Relaxed surfaces of Sr5Ge2 (C2/c)

Miller indices refer to the conventional cell with roughly a = 18.3 Å, b = 7.3 Å, c = 8.2 Å, beta = 97.0°. A slab's termination, or an adsorbate's site, needn't be the most stable one. Unless it was free, the lattice is the bulk crystal's, which may come from another functional.

A (100) slab with C added as an adsorbate (1 C, 4 Ge and 10 Sr atoms), relaxed in RPBE with the first 8 atoms held:
15
Lattice="7.5208 0 0 0 8.3639 0 0 0 23.2493" pbc="T T F"
Sr 4.151 0.077 6.524
Sr 3.37 4.259 6.524
Ge 2.232 1.928 8.392
Ge 5.289 6.11 8.392
Sr 6.802 3.204 8.555
Sr 0.719 7.385 8.555
Sr 4.201 0.163 10.375
Sr 3.319 4.345 10.375
Sr 0.904 2.037 12.223
Sr 6.678 5.534 12.154
Ge 5.261 2.526 12.313
Ge 2.181 6.713 12.304
C 1.641 4.836 12.364
Sr 3.361 4.332 14.218
Sr 4.31 0.267 14.279

A (100) slab with C added as an adsorbate (1 C, 4 Ge and 10 Sr atoms), relaxed in RPBE with the first 8 atoms held:
15
Lattice="7.5208 0 0 0 8.3639 0 0 0 23.2493" pbc="T T F"
Sr 4.151 0.077 6.524
Sr 3.37 4.259 6.524
Ge 2.232 1.928 8.392
Ge 5.289 6.11 8.392
Sr 6.802 3.204 8.555
Sr 0.719 7.385 8.555
Sr 4.201 0.163 10.375
Sr 3.319 4.345 10.375
Sr 1.028 1.468 12.048
Sr 6.79 5.67 12.113
Ge 5.483 2.628 12.249
Ge 2.213 6.777 12.283
C 3.503 2.311 12.46
Sr 4.127 0.353 14.044
Sr 3.152 4.342 14.037

A (100) slab (4 Ge and 10 Sr atoms), relaxed in RPBE with the first 8 atoms held:
14
Lattice="7.5208 0 0 0 8.3639 0 0 0 23.2493" pbc="T T F"
Sr 4.151 0.077 6.524
Sr 3.37 4.259 6.524
Ge 2.232 1.928 8.392
Ge 5.289 6.11 8.392
Sr 6.802 3.204 8.555
Sr 0.719 7.385 8.555
Sr 4.201 0.163 10.375
Sr 3.319 4.345 10.375
Sr 0.715 1.307 12.201
Sr 6.805 5.487 12.204
Ge 5.288 2.58 12.366
Ge 2.234 6.763 12.365
Sr 4.152 0.246 14.231
Sr 3.369 4.429 14.231

A (100) slab (8 Ge and 20 Sr atoms), relaxed in r2SCAN:
28
Lattice="7.4443 0 0 0 8.1735 0 0 0 31.8704" pbc="T T F"
Sr 4.102 0.272 7.817
Sr 3.343 4.359 7.817
Ge 2.174 2.102 9.733
Sr 6.695 3.294 9.651
Ge 5.27 6.189 9.733
Sr 0.749 7.381 9.651
Sr 4.149 0.376 11.61
Sr 3.295 4.463 11.61
Sr 0.857 1.585 13.024
Sr 6.587 5.672 13.024
Ge 5.406 2.726 13.466
Ge 2.038 6.813 13.466
Sr 4.124 0.546 15.448
Sr 3.32 4.633 15.448
Sr 7.043 3.411 16.423
Sr 0.402 7.498 16.423
Ge 5.761 1.231 18.405
Ge 1.684 5.318 18.405
Sr 2.865 2.372 18.846
Sr 4.58 6.459 18.846
Sr 7.017 3.581 20.26
Sr 0.427 7.668 20.26
Ge 1.548 1.855 22.137
Ge 5.896 5.942 22.137
Sr 4.471 0.663 22.219
Sr 2.973 4.75 22.219
Sr 7.065 3.685 24.053
Sr 0.379 7.771 24.053

A (510) slab (16 Ge and 40 Sr atoms), relaxed in r2SCAN with the first 26 atoms held:
56
Lattice="8.1735 0 0 -0.8433 20.5681 0 0 0 26.7994" pbc="T T F"
Ge 2.717 3.35 11.021
Sr 5.707 2.217 11.261
Sr 3.418 9.938 11.309
Sr 2.336 14.713 11.59
Sr 3.6 18.316 11.629
Sr 7.505 9.149 11.68
Sr 4.626 6.125 11.949
Sr 1.621 0.562 12.04
Sr -0.486 17.526 12.001
Sr 0.539 5.336 12.321
Sr 6.423 13.057 12.369
Ge 1.24 11.924 12.609
Ge 5.961 20.222 12.76
Ge 5.327 8.884 14.039
Ge 1.874 17.183 14.191
Sr 4.864 16.049 14.43
Sr 3.418 3.202 14.479
Sr 7.505 2.413 14.85
Sr 2.336 7.977 14.76
Sr 3.6 11.58 14.799
Sr 3.783 19.958 15.119
Sr 7.687 10.79 15.17
Sr 0.778 14.394 15.209
Sr 6.423 6.321 15.538
Sr -0.304 19.169 15.49
Ge 1.24 5.188 15.778
Sr 5.72 8.699 7.955
Ge 6.18 1.772 8.187
Sr 3.454 16.622 8.221
Ge 3.017 10.056 8.267
Sr 3.342 0.587 8.351
Sr 4.691 4.451 8.355
Sr 4.643 12.71 8.516
Sr -0.55 15.928 8.502
Sr 0.341 3.677 8.752
Sr 1.618 7.389 8.811
Sr 0.729 11.908 9.08
Sr 6.525 19.748 9.093
Ge 1.265 18.47 9.51
Ge 6.893 6.386 9.733
Ge 5.327 15.624 10.766
Ge 5.96 13.483 16.033
Ge 5.237 2.153 17.067
Ge 1.849 10.636 17.289
Sr 4.762 9.359 17.706
Sr 2.385 17.198 17.72
Sr 2.339 1.149 17.988
Sr 3.616 4.861 18.047
Sr 3.664 13.178 18.297
Sr 6.644 16.396 18.283
Sr 7.44 4.087 18.444
Sr 0.615 7.951 18.448
Ge 0.097 19.05 18.532
Ge 5.95 6.766 18.612
Sr -0.34 12.485 18.579
Sr 5.567 20.407 18.844

A (311) slab (12 Ge and 30 Sr atoms), relaxed in r2SCAN with the first 18 atoms held:
42
Lattice="11.0554 0 0 -4.1598 12.4313 0 0 0 27.5668" pbc="T T F"
Sr -0.676 2.594 11.534
Sr 4.756 7.279 11.577
Sr 4.836 11.195 12.113
Sr 3.372 3.449 12.156
Sr -2.046 6.286 12.563
Sr 1.073 8.49 12.587
Ge 0.924 5.261 13.205
Ge 6.208 5.071 13.394
Sr 6.98 1.954 13.64
Sr 1.759 0.183 13.927
Ge -1.629 9.497 14.173
Ge 3.655 9.307 14.362
Sr 3.506 6.079 14.98
Sr 6.625 8.282 15.004
Sr 1.207 11.119 15.411
Sr -0.256 3.373 15.454
Sr -0.177 7.289 15.99
Sr 5.255 11.974 16.033
Sr -0.978 11.836 8.099
Sr 8.311 7.863 8.304
Sr 10.317 0.003 8.762
Sr 2.934 10.1 8.843
Ge 0.022 9.111 9.565
Ge 5.916 9.383 9.605
Sr 0.844 5.998 9.716
Sr 6.836 3.853 9.926
Ge 7.542 0.847 10.34
Ge 1.792 0.848 10.609
Sr -2.56 10.103 11.201
Sr 0.604 12.203 11.351
Sr 3.976 2.365 16.215
Sr 7.139 4.466 16.366
Ge 6.946 1.289 16.958
Ge 1.197 1.29 17.227
Sr -2.257 10.715 17.641
Sr 3.735 8.57 17.851
Ge -1.337 5.185 17.962
Ge 4.557 5.457 18.001
Sr 1.645 4.468 18.724
Sr 9.477 2.134 18.805
Sr 7.323 6.705 19.263
Sr 5.557 2.733 19.468
